Relaxed point defects in Mg8NbSb3N12 (P2)

Each is one defect in a periodic cell, named by the atoms that it adds and removes. Nearby atoms may have rearranged, and its site needn't be the most stable one. Unless it was free, the lattice is the bulk crystal's, which may come from another functional.

Nb in place of one N atom (Mg32N47Nb5Sb12, charge +8), loosely relaxed in r2SCAN:
96
Lattice="10.7709 0 -0.003 -3.6116 0 10.1897 3.5797 -9.314 5.0933" pbc="T T T"
Mg 5.369 -0.013 0.022
Mg 1.705 -0.057 0.649
N 6.247 -1.619 1.368
N 3.564 -0.025 1.441
N 0.871 -1.628 1.483
Mg 4.518 -4.648 2.627
Mg 9.854 -4.616 2.58
Sb 1.787 -3.165 2.599
Sb 7.188 -3.11 2.603
Sb 4.555 -1.563 2.587
Sb 9.845 -1.604 2.566
Mg 7.218 -0.037 2.599
N 5.425 -6.256 3.806
N 2.616 -4.653 3.819
N 8.006 -4.657 3.825
N 10.802 -3.085 3.772
N 5.435 -3.009 3.811
N 8.159 -1.604 3.792
N 5.361 -0.002 3.774
N 10.777 -6.24 3.862
N 2.718 -1.543 3.9
N 0.032 -0.026 3.973
Mg 6.516 -7.456 5.062
Mg 3.635 -6.163 5.086
Mg 0.913 -4.674 5.136
Mg 6.263 -4.581 5.129
Mg 8.93 -3.141 5.137
Mg 6.36 -1.521 5.119
Mg 11.634 -7.768 5.175
Mg 8.988 -6.066 5.165
Mg 3.608 -3.141 5.157
Mg 0.722 -1.739 5.16
Mg -1.79 -0.018 5.168
N 12.651 -9.308 6.483
N 9.839 -7.69 6.459
N 1.786 -6.269 6.458
N 9.975 -4.683 6.483
N 4.553 -4.648 6.466
N 1.75 -2.978 6.499
N 7.133 -3.038 6.486
N -0.928 -1.605 6.515
N 4.379 -1.589 6.497
N 7.258 -0.001 6.47
N 4.54 -7.769 6.625
N 7.16 -6.264 6.574
Nb 2.573 -7.639 7.636
Nb 8.265 -7.686 7.654
Sb 10.776 -6.167 7.732
Sb 5.37 -6.136 7.68
Mg 2.712 -4.648 7.697
Mg 8.061 -4.643 7.714
Sb -0.02 -3.114 7.666
Sb 5.404 -3.109 7.68
Sb 8.049 -1.571 7.689
Sb 2.746 -1.676 7.811
Mg -0.169 0.001 7.859
Nb 5.403 -9.232 8.246
N 11.727 -7.685 8.898
N 8.999 -6.305 8.93
N 3.613 -6.246 8.855
N 6.208 -4.672 8.913
N 0.823 -4.646 8.905
N 3.644 -3.09 8.918
N 9.013 -3.081 8.882
N 0.948 -1.602 8.866
N 6.272 -1.645 8.865
N -2.001 -0.019 8.922
N 3.437 0 8.857
N 6.265 -7.757 9.095
Mg -0.635 -1.907 10.144
Mg 9.921 -7.826 10.228
Mg 1.775 -6.132 10.247
Mg 9.843 -4.746 10.24
Mg 4.498 -4.644 10.247
Mg 7.167 -3.151 10.22
Mg 7.461 -9.311 10.286
Mg 4.295 -7.557 10.281
Mg 7.143 -6.172 10.284
Mg 1.867 -3.219 10.271
Mg 4.424 -1.586 10.278
N 2.647 -7.708 11.601
N 7.967 -7.72 11.584
N -0.046 -6.291 11.56
N 5.333 -6.324 11.606
N 2.766 -4.669 11.577
N 8.137 -4.69 11.585
N 5.325 -3.055 11.576
N -0.036 -3.08 11.669
Mg 8.923 -9.305 12.703
Nb 0.894 -7.714 12.708
Sb 3.58 -6.183 12.788
Sb 9.01 -6.21 12.757
Nb 6.376 -7.571 12.945
N 4.506 -7.729 13.95
N 9.813 -7.644 13.977
Mg 10.268 -9.291 15.022

Nb in place of one N atom (Mg32N47Nb5Sb12, charge -2), loosely relaxed in r2SCAN:
96
Lattice="10.7709 0 -0.003 -3.6116 0 10.1897 3.5797 -9.314 5.0933" pbc="T T T"
N 0.881 -1.601 1.325
N 9.035 -0.022 1.332
N 6.252 -1.579 1.413
Sb 1.842 -3.107 2.507
Sb 9.903 -1.524 2.497
Sb 7.208 -3.101 2.561
Sb 4.499 -1.528 2.564
N 5.194 -6.423 3.726
N 2.631 -4.657 3.749
N 10.955 -3.012 3.669
N 2.76 -1.607 3.729
N 10.805 -6.253 3.752
N 8.196 -4.491 3.829
N 8.137 -1.638 3.848
N -0.081 -0.004 3.768
N 5.525 -3.107 3.905
Mg 6.223 -7.847 5.04
Mg 5.584 -5.006 4.96
Mg 9.611 -2.854 5.01
Mg 11.62 -7.838 5.057
Mg 3.377 -6.333 5.092
Mg 8.962 -6.125 5.06
Mg 0.928 -4.718 5.082
Mg 3.507 -3.123 5.145
Mg 1.047 -1.406 5.11
Mg 6.122 -1.294 5.112
Nb 7.454 -3.646 5.618
N 7.24 -9.297 6.389
N 4.425 -7.727 6.439
N 9.786 -7.658 6.418
N 1.669 -6.298 6.431
N 7.102 -6.054 6.427
N 4.261 -4.821 6.423
N 9.867 -4.549 6.397
N 1.744 -3.039 6.444
N 4.351 -1.551 6.401
N -0.717 -1.49 6.441
Sb 5.438 -3.095 7.531
Sb 8.041 -1.657 7.524
Mg 5.36 -9.297 7.615
Mg 10.76 -9.285 7.644
Nb 8.014 -7.723 7.582
Sb 10.727 -6.201 7.634
Nb 2.672 -7.723 7.671
Sb 5.323 -6.177 7.666
Mg 2.642 -4.64 7.657
Sb 0.007 -3.055 7.675
Sb 2.716 -1.529 7.663
Mg 8.077 -4.7 7.965
N 8.844 -9.262 8.835
N 6.279 -7.695 8.812
N 11.663 -7.687 8.83
N 0.827 -4.662 8.837
N 3.675 -3.06 8.794
N -1.903 -0.068 8.815
N 3.57 -6.303 8.888
N 9.009 -6.281 8.854
N 9.093 -3.076 8.948
N 0.97 -1.614 8.882
N 6.313 -1.608 8.86
N 3.527 -0.055 8.911
N 6.175 -4.748 8.991
Mg 4.525 -1.528 10.133
Mg 7.122 -0.022 10.117
Mg 12.518 -9.289 10.195
Mg 7.174 -9.216 10.226
Mg 4.455 -7.787 10.211
Mg 9.837 -7.729 10.2
Mg 1.747 -6.163 10.198
Mg 7.127 -6.212 10.242
Mg -0.891 -4.684 10.204
Mg 4.456 -4.65 10.194
Mg 1.806 -3.101 10.198
Mg 7.146 -3.116 10.176
Mg -0.93 -1.512 10.174
N 10.722 -9.257 11.433
N 2.682 -4.543 11.445
N 5.468 -9.265 11.504
N 2.586 -7.725 11.5
N 8.057 -7.684 11.487
N 5.348 -6.284 11.544
N -0.068 -6.227 11.496
N 8.138 -4.645 11.519
N 5.341 -3.019 11.537
N -0.007 -3.02 11.563
Mg 3.596 -9.297 12.739
Mg 8.925 -9.296 12.745
Nb 0.89 -7.851 12.668
Sb 8.96 -6.261 12.708
Sb 3.528 -6.198 12.729
Mg 0.844 -4.7 12.654
Mg 6.292 -4.649 12.724
Nb 6.19 -7.706 12.765
N 4.532 -7.745 13.98
N 9.763 -7.75 13.951
Mg 5.382 -9.299 15.267

Nb in place of one N atom (Mg32N47Nb5Sb12, charge +3, atomic moments summing to 0.8 μB), loosely relaxed in r2SCAN:
96
Lattice="10.7709 0 -0.003 -3.6116 0 10.1897 3.5797 -9.314 5.0933" pbc="T T T"
N 0.841 -1.6 1.335
N 6.219 -1.645 1.317
N 3.65 -0.044 1.285
N 8.997 -0.025 1.28
Mg 1.852 -0.022 2.414
Sb 1.764 -3.104 2.52
Sb 7.162 -3.116 2.525
Sb 4.471 -1.611 2.488
Mg 7.131 -0.029 2.533
Sb 9.856 -1.516 2.584
N 5.409 -6.315 3.7
N 2.573 -4.7 3.729
N 7.973 -4.687 3.739
N 5.389 -3.076 3.72
N 10.795 -3.066 3.737
N 2.692 -1.686 3.71
N 8.061 -1.632 3.747
N 5.244 -0.047 3.743
N 10.766 -6.267 3.801
Mg 3.657 -0.474 4.996
Mg 6.229 -7.825 5.065
Mg 3.51 -6.197 5.131
Mg 8.877 -6.103 5.141
Mg 6.236 -4.683 5.053
Mg 11.633 -4.686 5.093
Mg 3.562 -3.268 5.066
Mg 8.944 -3.142 5.062
Mg 0.891 -1.664 5.116
Mg 6.277 -1.573 5.063
Mg 8.742 -0.025 5.068
Mg 11.704 -7.797 5.171
N 1.878 -0.005 6.305
N 4.405 -7.718 6.41
N 9.759 -7.721 6.403
N 7.101 -6.307 6.406
N 1.691 -6.249 6.425
N 4.517 -4.689 6.401
N 9.897 -4.67 6.409
N 1.719 -3.083 6.432
N 7.092 -3.06 6.408
N 4.403 -1.676 6.437
N -0.977 -1.629 6.4
N 7.185 -0.021 6.416
Nb 8.11 -7.759 7.55
Mg 8.047 -4.627 7.543
Nb 2.613 -7.829 7.631
Sb 5.341 -6.231 7.574
Sb 10.75 -6.205 7.628
Mg 2.641 -4.695 7.626
Sb -0.053 -3.113 7.628
Sb 5.354 -3.121 7.625
Sb 2.646 -1.613 7.607
Sb 8.029 -1.565 7.609
Mg -0.054 -0.034 7.597
Mg 5.338 -0.021 7.595
N 6.143 -7.741 8.762
N 11.585 -7.705 8.815
N 8.974 -6.274 8.798
N 3.579 -6.235 8.841
N 0.79 -4.653 8.844
N 6.173 -4.657 8.803
N 3.603 -3.054 8.817
N 8.971 -3.05 8.82
N 0.917 -1.617 8.8
N 6.277 -1.612 8.81
N -1.913 -0.005 8.819
N 3.476 -0.033 8.898
Nb 4.036 -7.929 9.952
Mg 7.448 -5.705 9.969
Mg 1.793 -3.169 10.149
Mg -0.938 -1.53 10.15
Mg 9.787 -7.814 10.17
Mg 1.651 -6.173 10.168
Mg 4.454 -4.693 10.164
Mg -0.844 -4.606 10.196
Mg 7.103 -3.008 10.195
Mg 4.462 -1.548 10.187
Mg 1.727 -0.124 10.229
Mg 7.135 -0.015 10.193
Mg 6.359 -7.662 10.67
N 2.63 -7.732 11.425
N -0.077 -6.284 11.505
N 5.26 -6.277 11.515
N 2.714 -4.67 11.494
N 8.115 -4.62 11.512
N -0.09 -3.066 11.503
N 5.317 -3.024 11.548
N 8.054 -7.669 11.568
Sb 3.534 -6.202 12.684
Sb 8.934 -6.199 12.682
Mg 0.856 -4.679 12.708
Mg 6.219 -4.643 12.698
Nb 0.739 -7.753 12.818
Nb 6.218 -7.768 13.159
N 9.851 -7.698 13.944
N 4.432 -7.73 13.964

Nb in place of one N atom (Mg32N47Nb5Sb12, charge +1, atomic moments summing to 0.7 μB), loosely relaxed in r2SCAN:
96
Lattice="10.7709 0 -0.003 -3.6116 0 10.1897 3.5797 -9.314 5.0933" pbc="T T T"
N 0.888 -1.629 1.325
N 3.665 -0.012 1.3
N 9.051 -0.007 1.328
N 6.239 -1.619 1.377
Sb 1.848 -3.113 2.522
Sb 9.918 -1.554 2.51
Sb 7.208 -3.09 2.561
Sb 4.491 -1.521 2.555
N 5.4 -6.313 3.717
N 2.665 -4.68 3.741
N 10.931 -3.059 3.653
N 2.747 -1.614 3.742
N 8.182 -1.562 3.673
N 10.804 -6.267 3.766
N -0.068 -0.014 3.756
N 8.034 -4.537 3.913
N 5.556 -2.939 3.939
Mg 9.609 -3.459 4.984
Mg 8.951 -9.301 5.09
Mg 14.332 -9.291 5.093
Mg 6.237 -7.835 5.057
Mg 11.635 -7.822 5.094
Mg 3.6 -6.238 5.057
Mg 8.956 -6.196 5.078
Mg 6.138 -4.857 5.06
Mg 1.07 -4.808 5.134
Mg 3.541 -3.151 5.128
Mg 0.91 -1.507 5.084
Mg 5.616 -1.06 5.184
Nb 7.508 -2.451 5.53
N -0.926 -1.729 6.322
N 7.204 -0.021 6.304
N 4.437 -7.716 6.417
N 9.816 -7.704 6.419
N 1.76 -6.321 6.427
N 7.092 -6.267 6.419
N 4.453 -4.745 6.409
N 1.735 -3.076 6.443
N 9.995 -4.751 6.46
N 4.256 -1.532 6.481
Nb 8.063 -7.686 7.545
Sb 5.441 -3.086 7.527
Mg 5.375 -9.301 7.62
Mg 10.765 -9.298 7.64
Nb 2.71 -7.76 7.589
Sb -0.006 -3.125 7.647
Mg -0.052 -0.017 7.617
Sb 5.334 -6.2 7.669
Sb 10.79 -6.247 7.66
Mg 2.699 -4.664 7.661
Mg 8.09 -4.696 7.694
Sb 2.638 -1.569 7.673
Sb 8.047 -1.613 7.903
N 8.759 -9.2 8.821
N 6.245 -7.66 8.835
N 11.664 -7.7 8.846
N 8.994 -6.264 8.828
N 3.651 -3.049 8.813
N 0.902 -1.625 8.844
N 3.583 -6.278 8.87
N 0.834 -4.668 8.867
N 6.207 -4.675 8.867
N 9.063 -3.112 8.948
N -1.888 -0.035 8.865
N 6.252 -1.571 8.973
Mg 1.797 -9.302 10.147
Mg 6.94 -9.158 10.126
Mg 9.826 -7.714 10.121
Mg 4.413 -7.772 10.186
Mg 1.786 -6.189 10.15
Mg 7.154 -6.174 10.161
Mg 4.465 -4.654 10.176
Mg 9.862 -4.693 10.184
Mg 1.784 -3.152 10.204
Mg 7.11 -3.173 10.227
Mg -0.878 -1.529 10.231
Mg 4.477 -1.541 10.187
N 5.371 -9.287 11.524
N 2.61 -7.704 11.511
N 7.978 -7.687 11.519
N -0.075 -6.281 11.504
N 8.148 -4.68 11.514
N 5.33 -3.07 11.548
N 5.28 -6.25 11.566
N 2.738 -4.644 11.575
N 0.011 -3.06 11.582
Nb 0.786 -7.816 12.574
Nb 6.228 -7.765 12.732
Sb 3.529 -6.241 12.743
Sb 8.927 -6.23 12.736
Mg 0.874 -4.71 12.731
Mg 6.283 -4.687 12.684
Mg 8.881 -9.312 12.838
N 9.86 -7.712 13.917
N 7.021 -9.306 13.987
N 4.464 -7.684 13.953

Nb in place of one N atom (Mg32N47Nb5Sb12, charge +5, atomic moments summing to 0.8 μB), loosely relaxed in r2SCAN:
96
Lattice="10.7709 0 -0.003 -3.6116 0 10.1897 3.5797 -9.314 5.0933" pbc="T T T"
N 0.837 -1.587 1.344
N 6.222 -1.634 1.323
N 3.655 -0.038 1.286
Mg 1.836 -0.027 2.442
Sb 1.763 -3.106 2.516
Sb 7.156 -3.103 2.534
Sb 4.471 -1.617 2.489
Sb 9.87 -1.532 2.618
Mg 7.112 -0.026 2.555
N 5.383 -6.305 3.741
N 2.564 -4.701 3.732
N 7.983 -4.683 3.735
N 5.386 -3.073 3.727
N 10.798 -3.071 3.749
N 2.682 -1.691 3.698
N 8.059 -1.622 3.747
N 10.735 -6.285 3.764
N 5.228 -0.042 3.762
Mg 3.652 -0.549 5.005
Mg 6.237 -7.835 5.06
Mg 11.628 -7.803 5.079
Mg 3.576 -6.168 5.061
Mg 8.885 -6.125 5.141
Mg 6.241 -4.672 5.069
Mg 11.615 -4.665 5.072
Mg 3.557 -3.285 5.069
Mg 8.94 -3.141 5.067
Mg 0.896 -1.657 5.12
Mg 6.284 -1.571 5.068
Mg 8.764 -0.033 5.073
N 12.578 -9.295 6.356
N 4.369 -7.736 6.445
N 9.782 -7.7 6.422
N 1.717 -6.264 6.395
N 7.098 -6.304 6.397
N 4.502 -4.697 6.418
N 9.912 -4.682 6.408
N 1.722 -3.084 6.432
N 7.09 -3.06 6.41
N -0.973 -1.623 6.396
N 7.194 -0.019 6.421
N 4.395 -1.69 6.457
Nb 2.511 -7.755 7.393
Mg 8.049 -4.628 7.517
Nb 8.067 -7.793 7.566
Sb 5.358 -6.227 7.562
Mg 2.651 -4.659 7.64
Sb -0.053 -3.119 7.621
Sb 5.358 -3.117 7.631
Sb 2.649 -1.629 7.624
Sb 8.029 -1.566 7.612
Mg -0.083 -0.051 7.635
Mg 5.342 -0.032 7.602
Sb 10.689 -6.211 7.665
N 6.178 -7.723 8.712
N 11.656 -7.725 8.811
N 8.975 -6.28 8.824
N 0.803 -4.678 8.825
N 6.135 -4.656 8.804
N 3.6 -3.072 8.835
N 8.968 -3.061 8.816
N 0.919 -1.623 8.795
N 6.271 -1.609 8.818
N -1.911 -0.011 8.829
N 3.58 -6.368 8.856
N 3.454 -0.033 8.885
Mg 7.461 -5.617 9.938
Nb 4.115 -7.792 10.135
Mg 9.784 -7.823 10.191
Mg 1.643 -6.18 10.177
Mg -0.832 -4.607 10.201
Mg 4.461 -4.632 10.193
Mg 1.785 -3.165 10.163
Mg 7.103 -2.978 10.205
Mg 4.451 -1.554 10.187
Mg -0.938 -1.534 10.152
Mg 1.731 -0.116 10.23
Mg 7.155 -0.039 10.166
Mg 6.534 -7.67 10.583
N 5.469 -9.283 11.342
N 5.222 -6.363 11.439
N 2.627 -7.726 11.473
N -0.063 -6.284 11.511
N 2.725 -4.671 11.501
N 8.105 -4.618 11.522
N -0.09 -3.065 11.498
N 8.104 -7.691 11.611
N 5.321 -3.007 11.56
Sb 3.494 -6.183 12.746
Sb 8.934 -6.194 12.684
Mg 0.852 -4.674 12.71
Mg 6.223 -4.639 12.713
Nb 0.717 -7.762 12.813
Nb 6.186 -7.787 13.094
N 4.427 -7.735 13.954
N 9.851 -7.7 13.955

Nb in place of one N atom (Mg32N47Nb5Sb12, charge +7, atomic moments summing to 0.5 μB), loosely relaxed in r2SCAN:
96
Lattice="10.7709 0 -0.003 -3.6116 0 10.1897 3.5797 -9.314 5.0933" pbc="T T T"
Mg 5.374 -0.028 0.031
Mg 1.712 -0.056 0.644
N 6.242 -1.614 1.38
N 3.563 -0.025 1.447
N 0.871 -1.625 1.481
Mg 4.519 -4.65 2.618
Mg 9.855 -4.631 2.579
Sb 1.784 -3.168 2.602
Sb 7.189 -3.107 2.6
Sb 4.547 -1.566 2.593
Sb 9.839 -1.604 2.565
Mg 7.212 -0.037 2.608
N 5.437 -6.251 3.801
N 2.617 -4.658 3.818
N 8.009 -4.654 3.823
N 10.8 -3.074 3.773
N 5.436 -3.016 3.807
N 8.153 -1.604 3.795
N 5.341 -0.002 3.786
N 10.783 -6.248 3.853
N 2.715 -1.55 3.895
N 0.025 -0.03 3.96
Mg 6.519 -7.455 5.056
Mg 3.637 -6.163 5.086
Mg 0.915 -4.671 5.144
Mg 6.268 -4.58 5.131
Mg 8.934 -3.14 5.14
Mg 6.336 -1.525 5.135
Mg 11.629 -7.776 5.174
Mg 8.998 -6.074 5.159
Mg 3.605 -3.151 5.16
Mg 0.75 -1.724 5.186
Mg -1.789 -0.021 5.17
Mg 3.839 0 5.225
N 12.653 -9.306 6.496
N 9.836 -7.69 6.474
N 1.783 -6.277 6.459
N 4.552 -4.655 6.458
N 9.965 -4.692 6.487
N 1.74 -3.044 6.483
N 7.136 -3.044 6.49
N -0.928 -1.614 6.515
N 4.434 -1.602 6.474
N 7.268 0 6.471
N 4.539 -7.771 6.623
N 7.157 -6.265 6.574
Nb 2.568 -7.637 7.642
Nb 8.255 -7.688 7.665
Sb 10.773 -6.17 7.735
Sb 5.365 -6.131 7.681
Mg 2.708 -4.621 7.689
Mg 8.054 -4.641 7.712
Sb -0.006 -3.122 7.669
Sb 5.379 -3.089 7.677
Sb 2.698 -1.567 7.708
Sb 8.055 -1.577 7.691
Mg -0.124 -0.01 7.835
Nb 5.396 -9.233 8.241
N 11.721 -7.688 8.904
N 8.993 -6.307 8.936
N 3.615 -6.246 8.862
N 0.819 -4.659 8.912
N 6.197 -4.664 8.912
N 9.013 -3.09 8.882
N 3.615 -3.03 8.865
N 0.941 -1.628 8.895
N 6.284 -1.639 8.867
N -1.983 -0.019 8.917
N 6.26 -7.75 9.081
Mg -0.641 -1.917 10.145
Mg 9.908 -7.829 10.239
Mg 1.78 -6.13 10.247
Mg 9.843 -4.75 10.244
Mg 4.493 -4.639 10.239
Mg 1.884 -3.189 10.231
Mg 7.16 -3.15 10.216
Mg 4.4 -1.569 10.247
Mg 4.32 -7.578 10.301
Mg 7.134 -6.176 10.295
N 2.652 -7.705 11.597
N 7.983 -7.718 11.588
N -0.046 -6.293 11.565
N 5.336 -6.314 11.608
N 2.766 -4.659 11.568
N 8.134 -4.689 11.584
N 5.32 -3.049 11.567
N -0.044 -3.082 11.675
Mg 8.938 -9.308 12.71
Nb 0.903 -7.719 12.708
Sb 3.591 -6.181 12.779
Sb 9.001 -6.216 12.765
Nb 6.373 -7.622 12.956
N 7.069 -9.291 14.021
N 4.515 -7.723 13.965
N 9.832 -7.642 13.98
Mg 10.267 -9.29 15.033

Nb in place of one Mg atom (Mg31N48Nb5Sb12, charge +3), loosely relaxed in r2SCAN:
96
Lattice="10.7709 0 -0.003 -3.6116 0 10.1897 3.5797 -9.314 5.0933" pbc="T T T"
N 0.829 -1.571 1.323
N 6.237 -1.619 1.348
N 3.683 -0.007 1.317
N 9.086 -0.023 1.256
Sb 1.804 -3.111 2.543
Sb 7.176 -3.098 2.547
Sb 4.484 -1.569 2.542
Mg 7.147 -0.022 2.546
Mg 4.489 -4.646 2.56
Sb 9.868 -1.582 2.562
Mg 1.81 -0.007 2.569
N 5.415 -6.287 3.743
N 5.423 -3.049 3.745
N 10.825 -3.044 3.732
N 2.731 -1.626 3.734
N 8.116 -1.605 3.742
N 10.815 -6.282 3.753
N 2.62 -4.691 3.753
N 8.01 -4.651 3.763
N 5.281 -0.004 3.779
Nb 3.583 -9.095 5.093
Mg 6.354 -7.777 5.064
Mg 11.577 -7.777 5.117
Mg 8.965 -6.163 5.09
Mg 3.58 -6.109 5.093
Mg 6.273 -4.672 5.091
Mg 11.658 -4.672 5.089
Mg 3.58 -3.127 5.092
Mg 8.966 -3.143 5.09
Mg 0.904 -1.529 5.088
Mg 6.257 -1.529 5.094
Mg 8.966 -0.054 5.09
Mg 3.58 -0.001 5.092
N 4.434 -7.766 6.329
N 9.83 -7.687 6.437
N 1.743 -6.288 6.441
N 7.114 -6.282 6.427
N 4.54 -4.691 6.431
N 9.922 -4.651 6.417
N 1.736 -3.05 6.438
N 7.107 -3.043 6.447
N -0.956 -1.604 6.439
N 4.429 -1.626 6.447
N 1.879 -0.004 6.404
Nb 8.077 -7.766 7.636
Sb 5.409 -6.193 7.643
Sb 10.728 -6.183 7.623
Mg 8.06 -4.659 7.64
Mg 2.67 -4.647 7.623
Sb -0.018 -3.095 7.635
Sb 5.356 -3.11 7.638
Sb 2.676 -1.568 7.639
Sb 8.067 -1.582 7.619
Mg 0.012 -0.021 7.637
Mg 5.351 -0.007 7.616
Nb 2.593 -7.685 7.785
N 3.485 -9.311 8.834
N 6.274 -7.683 8.831
N 3.62 -6.298 8.827
N 9.002 -6.282 8.849
N 3.619 -3.057 8.838
N 8.999 -3.036 8.836
N 0.925 -1.619 8.834
N 11.68 -7.714 8.855
N 0.804 -4.671 8.857
N 6.195 -4.648 8.855
N 6.333 -1.572 8.86
N -1.926 -0.023 8.929
N 3.478 -0.007 8.866
Mg 4.504 -7.815 10.186
Mg 9.814 -7.816 10.185
Mg 7.158 -6.177 10.185
Mg 1.773 -6.107 10.186
Mg 4.486 -4.658 10.2
Mg 9.833 -4.658 10.171
Mg 1.775 -3.132 10.186
Mg 7.159 -3.131 10.185
Mg -0.89 -1.54 10.196
Mg 4.439 -1.539 10.176
Mg 1.775 -0.012 10.186
N 10.836 -9.312 11.536
N 2.639 -7.714 11.516
N 8.045 -7.683 11.539
N -0.072 -6.299 11.546
N 5.316 -6.282 11.522
N 2.742 -4.672 11.514
N 8.123 -4.648 11.514
N -0.07 -3.057 11.533
N 5.32 -3.035 11.535
Nb 0.954 -7.685 12.591
Nb 6.241 -7.767 12.734
Sb 3.589 -6.182 12.747
Sb 8.909 -6.192 12.727
Mg 6.258 -4.658 12.729
N 4.489 -7.686 13.933
N 9.886 -7.767 14.042

Nb in place of one Mg atom (Mg31N48Nb5Sb12, charge +2, atomic moments summing to 0.9 μB), loosely relaxed in r2SCAN:
96
Lattice="10.7709 0 -0.003 -3.6116 0 10.1897 3.5797 -9.314 5.0933" pbc="T T T"
N 0.812 -1.551 1.319
N 6.24 -1.62 1.343
N 3.689 -0.01 1.315
N 9.083 -0.022 1.262
Mg 4.477 -4.661 2.55
Sb 1.797 -3.102 2.541
Sb 7.17 -3.104 2.546
Sb 4.489 -1.569 2.538
Mg 7.163 -0.023 2.535
Sb 9.849 -1.574 2.565
Mg 1.813 -0.003 2.571
N 10.801 -6.271 3.744
N 5.418 -3.052 3.747
N 10.821 -3.038 3.735
N 2.729 -1.615 3.732
N 5.414 -6.286 3.76
N 2.614 -4.664 3.757
N 7.998 -4.661 3.75
N 8.108 -1.61 3.751
N 5.287 -0.004 3.778
Nb 3.621 -9.139 5.104
Mg 6.373 -7.784 5.063
Mg 11.61 -7.777 5.1
Mg 8.965 -6.163 5.077
Mg 3.568 -6.106 5.092
Mg 6.271 -4.687 5.081
Mg 11.659 -4.677 5.082
Mg 3.577 -3.124 5.087
Mg 8.966 -3.142 5.083
Mg 0.898 -1.521 5.093
Mg 6.266 -1.523 5.092
Mg -1.796 -0.013 5.13
N 4.438 -7.778 6.314
N 9.833 -7.684 6.43
N 1.745 -6.282 6.435
N 7.117 -6.284 6.426
N 4.542 -4.688 6.429
N 9.923 -4.65 6.411
N 1.742 -3.052 6.434
N 7.108 -3.051 6.441
N -0.952 -1.619 6.432
N 4.435 -1.625 6.445
N 1.87 -0.01 6.402
N 7.257 -0.01 6.443
Nb 8.093 -7.771 7.638
Sb 5.412 -6.196 7.64
Sb 10.736 -6.184 7.62
Mg 8.064 -4.658 7.637
Mg 2.671 -4.647 7.628
Sb -0.008 -3.098 7.636
Sb 5.363 -3.104 7.638
Sb 2.673 -1.554 7.637
Sb 8.074 -1.585 7.614
Mg 5.342 -0.001 7.614
Nb 2.596 -7.691 7.784
N 3.481 -9.307 8.842
N 6.272 -7.684 8.828
N 3.625 -6.294 8.809
N 9 -6.28 8.841
N 3.627 -3.052 8.837
N 9.003 -3.049 8.833
N 0.932 -1.628 8.838
N 11.677 -7.717 8.852
N 0.811 -4.673 8.857
N 6.197 -4.645 8.855
N 6.348 -1.561 8.867
N -1.85 -0.056 8.912
N 3.488 -0.011 8.866
Mg 7.156 -9.304 10.189
Mg 4.476 -7.808 10.201
Mg 9.832 -7.8 10.204
Mg 7.155 -6.182 10.184
Mg 4.479 -4.663 10.197
Mg 9.844 -4.678 10.18
Mg 1.776 -3.142 10.187
Mg 7.16 -3.135 10.186
Mg -0.877 -1.535 10.179
Mg 4.438 -1.53 10.181
Mg 1.781 -0.011 10.176
Mg 1.739 -6.158 10.25
N 2.65 -7.685 11.514
N 8.032 -7.69 11.526
N -0.08 -6.289 11.545
N 5.325 -6.275 11.514
N 2.733 -4.66 11.511
N 8.113 -4.632 11.507
N -0.077 -3.049 11.528
N 5.312 -3.04 11.528
Mg 3.57 -9.312 12.722
Nb 6.239 -7.739 12.736
Sb 3.559 -6.219 12.717
Sb 8.925 -6.192 12.713
Mg 6.25 -4.653 12.724
Nb 0.869 -7.752 12.772
N 4.497 -7.689 13.943
N 9.863 -7.713 13.998
